Relaxed structures: Ga2Se3

Biaxial strain was applied to Ga2Se3 in the (10-10) plane. Positive strain is tensile. The atoms and the rest of the lattice relaxed, so that the only stress is the imposed one.

Ga2Se3 (P61), -0.5% biaxial strain in the (10-10) plane, relaxed in HSE06 (VASP):
{"group": "P2_1", "cell": {"a": 6.772, "b": 18.994, "c": 6.81, "beta": 119.81}, "sites": [["Ga", "2a", 0.0012, 0.6668, 0.3299], ["Ga", "2a", 0.0231, 0.0029, 0.3692], ["Ga", "2a", 0.3289, 0.0001, 0.9983], ["Ga", "2a", 0.3312, 0.8334, 0.3299], ["Ga", "2a", 0.3455, 0.3364, 0.9779], ["Ga", "2a", 0.3676, 0.1697, 0.3446], ["Se", "2a", 0.0011, 0.7957, 0.3581], ["Se", "2a", 0.0109, 0.1311, 0.3276], ["Se", "2a", 0.0142, 0.9533, 0.6785], ["Se", "2a", 0.3135, 0.4645, 0.9873], ["Se", "2a", 0.3237, 0.6202, 0.3365], ["Se", "2a", 0.3265, 0.2978, 0.315], ["Se", "2a", 0.3351, 0.7869, 0.0143], ["Se", "2a", 0.3564, 0.1291, 0.9977], ["Se", "2a", 0.3597, 0.9624, 0.3561]]}

Ga2Se3 (P61), -0.5% biaxial strain in the (10-10) plane, relaxed in PBEsol (GPAW):
{"group": "P2_1", "cell": {"a": 6.669, "b": 18.899, "c": 6.71, "beta": 119.8}, "sites": [["Ga", "2a", 0.0001, 0.1673, 0.6693], ["Ga", "2a", 0.0219, 0.0022, 0.3669], ["Ga", "2a", 0.3311, 0.0006, 0.9993], ["Ga", "2a", 0.332, 0.834, 0.3318], ["Ga", "2a", 0.3447, 0.3356, 0.9792], ["Ga", "2a", 0.3656, 0.1689, 0.3437], ["Se", "2a", 0.0022, 0.7972, 0.3738], ["Se", "2a", 0.003, 0.6311, 0.6868], ["Se", "2a", 0.0049, 0.952, 0.6792], ["Se", "2a", 0.3121, 0.2978, 0.3144], ["Se", "2a", 0.3125, 0.4645, 0.0013], ["Se", "2a", 0.3229, 0.619, 0.3263], ["Se", "2a", 0.3244, 0.7857, 0.0047], ["Se", "2a", 0.3712, 0.1305, 0.9962], ["Se", "2a", 0.3758, 0.9639, 0.3704]]}

Ga2Se3 (P61), -0.5% biaxial strain in the (10-10) plane, relaxed in r2SCAN (VASP):
{"group": "P2_1", "cell": {"a": 6.743, "b": 19.006, "c": 6.784, "beta": 119.8}, "sites": [["Ga", "2a", 0.0004, 0.6672, 0.3301], ["Ga", "2a", 0.0226, 0.0027, 0.3685], ["Ga", "2a", 0.3295, 0.0004, 0.9983], ["Ga", "2a", 0.3311, 0.8339, 0.3304], ["Ga", "2a", 0.346, 0.3362, 0.9784], ["Ga", "2a", 0.3679, 0.1694, 0.3447], ["Se", "2a", 0.0007, 0.7959, 0.3608], ["Se", "2a", 0.0089, 0.1309, 0.325], ["Se", "2a", 0.013, 0.9532, 0.6788], ["Se", "2a", 0.3132, 0.4643, 0.9899], ["Se", "2a", 0.3226, 0.6201, 0.3346], ["Se", "2a", 0.3244, 0.2976, 0.3149], ["Se", "2a", 0.3327, 0.7868, 0.0131], ["Se", "2a", 0.3595, 0.1292, 0.9975], ["Se", "2a", 0.3625, 0.9626, 0.3585]]}

Ga2Se3 (P61), +0.5% biaxial strain in the (10-10) plane, relaxed in HSE06 (VASP):
{"group": "P2_1", "cell": {"a": 6.795, "b": 19.185, "c": 6.795, "beta": 119.57}, "sites": [["Ga", "2a", 0.0005, 0.8334, 0.3293], ["Ga", "2a", 0.0238, 0.1699, 0.3698], ["Ga", "2a", 0.33, 0.0002, 0.3301], ["Ga", "2a", 0.3306, 0.1668, 0.9995], ["Ga", "2a", 0.3443, 0.5033, 0.9763], ["Ga", "2a", 0.3698, 0.3366, 0.345], ["Se", "2a", 0.0003, 0.9617, 0.3569], ["Se", "2a", 0.0146, 0.2974, 0.3291], ["Se", "2a", 0.0161, 0.1209, 0.6807], ["Se", "2a", 0.3124, 0.6307, 0.9846], ["Se", "2a", 0.3228, 0.7875, 0.3371], ["Se", "2a", 0.3295, 0.464, 0.3162], ["Se", "2a", 0.3363, 0.9545, 0.0146], ["Se", "2a", 0.3555, 0.2951, 0.997], ["Se", "2a", 0.358, 0.1285, 0.3562]]}

Ga2Se3 (P61), +0.5% biaxial strain in the (10-10) plane, relaxed in PBEsol (GPAW):
{"group": "P2_1", "cell": {"a": 6.697, "b": 19.089, "c": 6.697, "beta": 119.61}, "sites": [["Ga", "2a", 0.0003, 0.8326, 0.3322], ["Ga", "2a", 0.0224, 0.9974, 0.6564], ["Ga", "2a", 0.3307, 0.166, 0.9994], ["Ga", "2a", 0.3321, 0.9992, 0.331], ["Ga", "2a", 0.3439, 0.6641, 0.3673], ["Ga", "2a", 0.3672, 0.8308, 0.0222], ["Se", "2a", 0.0011, 0.8692, 0.6879], ["Se", "2a", 0.0049, 0.2034, 0.6302], ["Se", "2a", 0.0055, 0.0469, 0.3265], ["Se", "2a", 0.3142, 0.7026, 0.0006], ["Se", "2a", 0.3154, 0.536, 0.3149], ["Se", "2a", 0.3191, 0.3805, 0.9933], ["Se", "2a", 0.3276, 0.2139, 0.322], ["Se", "2a", 0.3701, 0.8701, 0.3735], ["Se", "2a", 0.3728, 0.0368, 0.0019]]}

Ga2Se3 (P61), +0.5% biaxial strain in the (10-10) plane, relaxed in r2SCAN (VASP):
{"group": "P2_1", "cell": {"a": 6.771, "b": 19.197, "c": 6.772, "beta": 119.61}, "sites": [["Ga", "2a", 0.0005, 0.3336, 0.6701], ["Ga", "2a", 0.0241, 0.1698, 0.3691], ["Ga", "2a", 0.3299, 0.0004, 0.3303], ["Ga", "2a", 0.3316, 0.1671, 0.9997], ["Ga", "2a", 0.3447, 0.5032, 0.977], ["Ga", "2a", 0.3698, 0.3364, 0.3448], ["Se", "2a", 0.0002, 0.9618, 0.3595], ["Se", "2a", 0.0125, 0.2972, 0.326], ["Se", "2a", 0.0153, 0.1208, 0.6808], ["Se", "2a", 0.312, 0.6306, 0.9875], ["Se", "2a", 0.3218, 0.7874, 0.3355], ["Se", "2a", 0.3269, 0.4638, 0.316], ["Se", "2a", 0.3342, 0.9544, 0.0129], ["Se", "2a", 0.3589, 0.2953, 0.9968], ["Se", "2a", 0.3613, 0.1286, 0.3586]]}

Ga2Se3 (P61), +1% biaxial strain in the (10-10) plane, relaxed in HSE06 (VASP):
{"group": "P2_1", "cell": {"a": 6.794, "b": 19.281, "c": 6.794, "beta": 119.22}, "sites": [["Ga", "2a", 0.0003, 0.3334, 0.6714], ["Ga", "2a", 0.0246, 0.1701, 0.3711], ["Ga", "2a", 0.3299, 0.0003, 0.3311], ["Ga", "2a", 0.3317, 0.1669, 0.0001], ["Ga", "2a", 0.3434, 0.5035, 0.9755], ["Ga", "2a", 0.371, 0.3367, 0.3448], ["Se", "2a", 0.001, 0.4613, 0.6442], ["Se", "2a", 0.0166, 0.2971, 0.3305], ["Se", "2a", 0.0181, 0.1211, 0.6828], ["Se", "2a", 0.3103, 0.6306, 0.982], ["Se", "2a", 0.3233, 0.7877, 0.3383], ["Se", "2a", 0.3311, 0.4638, 0.3168], ["Se", "2a", 0.3372, 0.955, 0.0157], ["Se", "2a", 0.355, 0.2949, 0.9962], ["Se", "2a", 0.3577, 0.1282, 0.3562]]}

Ga2Se3 (P61), +1% biaxial strain in the (10-10) plane, relaxed in PBEsol (GPAW):
{"group": "P2_1", "cell": {"a": 6.693, "b": 19.184, "c": 6.693, "beta": 119.24}, "sites": [["Ga", "2a", 0.0007, 0.8326, 0.3332], ["Ga", "2a", 0.0227, 0.9972, 0.6571], ["Ga", "2a", 0.3299, 0.166, 0.9988], ["Ga", "2a", 0.3326, 0.9992, 0.3306], ["Ga", "2a", 0.3436, 0.664, 0.3684], ["Ga", "2a", 0.3682, 0.8306, 0.0226], ["Se", "2a", 0.0033, 0.8694, 0.6901], ["Se", "2a", 0.006, 0.0464, 0.327], ["Se", "2a", 0.006, 0.2037, 0.6309], ["Se", "2a", 0.3155, 0.7029, 0.0024], ["Se", "2a", 0.3166, 0.5362, 0.3167], ["Se", "2a", 0.317, 0.3802, 0.9914], ["Se", "2a", 0.329, 0.2137, 0.323], ["Se", "2a", 0.3697, 0.8704, 0.3729], ["Se", "2a", 0.3713, 0.0372, 0.0002]]}

Ga2Se3 (P61), +1% biaxial strain in the (10-10) plane, relaxed in r2SCAN (VASP):
{"group": "P2_1", "cell": {"a": 6.768, "b": 19.292, "c": 6.769, "beta": 119.25}, "sites": [["Ga", "2a", 0.0001, 0.3328, 0.668], ["Ga", "2a", 0.0233, 0.9965, 0.6554], ["Ga", "2a", 0.3287, 0.1663, 0.9984], ["Ga", "2a", 0.3305, 0.9996, 0.3289], ["Ga", "2a", 0.3449, 0.6634, 0.3714], ["Ga", "2a", 0.3701, 0.8301, 0.0242], ["Se", "2a", 0.0038, 0.205, 0.6416], ["Se", "2a", 0.0133, 0.0453, 0.3344], ["Se", "2a", 0.0147, 0.8695, 0.6895], ["Se", "2a", 0.3173, 0.5363, 0.3293], ["Se", "2a", 0.3174, 0.379, 0.9833], ["Se", "2a", 0.3277, 0.703, 0.0147], ["Se", "2a", 0.3367, 0.2125, 0.322], ["Se", "2a", 0.3578, 0.0385, 0.9982], ["Se", "2a", 0.3581, 0.8718, 0.3602]]}

Ga2Se3 (P61), +1% biaxial strain in the (10-10) plane, other dimensions held, relaxed in HSE06 (VASP):
{"group": "P2_1", "cell": {"a": 6.823, "b": 19.281, "c": 6.823, "beta": 119.51}, "sites": [["Ga", "2a", 0.0005, 0.3334, 0.6708], ["Ga", "2a", 0.0254, 0.1701, 0.3713], ["Ga", "2a", 0.3301, 0.0003, 0.3312], ["Ga", "2a", 0.3316, 0.1669, 0.0005], ["Ga", "2a", 0.3438, 0.5035, 0.9747], ["Ga", "2a", 0.3711, 0.3367, 0.3447], ["Se", "2a", 0.0001, 0.9614, 0.3554], ["Se", "2a", 0.0181, 0.2972, 0.3316], ["Se", "2a", 0.0196, 0.121, 0.6819], ["Se", "2a", 0.3111, 0.6306, 0.981], ["Se", "2a", 0.3221, 0.7876, 0.3396], ["Se", "2a", 0.3319, 0.4639, 0.3153], ["Se", "2a", 0.3389, 0.9547, 0.0179], ["Se", "2a", 0.3543, 0.2949, 0.997], ["Se", "2a", 0.3567, 0.1282, 0.3551]]}

Ga2Se3 (P61), +1% biaxial strain in the (10-10) plane, other dimensions held, relaxed in PBEsol (GPAW):
{"group": "P2_1", "cell": {"a": 6.72, "b": 19.184, "c": 6.72, "beta": 119.51}, "sites": [["Ga", "2a", 0.0013, 0.334, 0.6699], ["Ga", "2a", 0.0232, 0.1694, 0.3683], ["Ga", "2a", 0.3306, 0.0008, 0.3325], ["Ga", "2a", 0.3329, 0.1674, 0.001], ["Ga", "2a", 0.3433, 0.5029, 0.9768], ["Ga", "2a", 0.3684, 0.3361, 0.3438], ["Se", "2a", 0.0011, 0.9628, 0.3708], ["Se", "2a", 0.0037, 0.2973, 0.3168], ["Se", "2a", 0.0095, 0.1197, 0.682], ["Se", "2a", 0.311, 0.6307, 0.9957], ["Se", "2a", 0.3175, 0.4639, 0.3153], ["Se", "2a", 0.3219, 0.7863, 0.3297], ["Se", "2a", 0.3285, 0.9534, 0.0078], ["Se", "2a", 0.3684, 0.2962, 0.9951], ["Se", "2a", 0.3718, 0.1296, 0.3688]]}

Ga2Se3 (P61), +1% biaxial strain in the (10-10) plane, other dimensions held, relaxed in r2SCAN (VASP):
{"group": "P2_1", "cell": {"a": 6.794, "b": 19.292, "c": 6.794, "beta": 119.51}, "sites": [["Ga", "2a", 0.0012, 0.3337, 0.6707], ["Ga", "2a", 0.0246, 0.1699, 0.3698], ["Ga", "2a", 0.3296, 0.0005, 0.3309], ["Ga", "2a", 0.3317, 0.1672, 0.0001], ["Ga", "2a", 0.3445, 0.5034, 0.976], ["Ga", "2a", 0.3707, 0.3366, 0.3447], ["Se", "2a", 0.0005, 0.4616, 0.6422], ["Se", "2a", 0.0153, 0.2971, 0.3285], ["Se", "2a", 0.0177, 0.1209, 0.6815], ["Se", "2a", 0.3114, 0.6305, 0.9847], ["Se", "2a", 0.3215, 0.7875, 0.3377], ["Se", "2a", 0.3295, 0.4637, 0.3158], ["Se", "2a", 0.3362, 0.9545, 0.0155], ["Se", "2a", 0.3574, 0.295, 0.9968], ["Se", "2a", 0.3593, 0.1283, 0.3572]]}
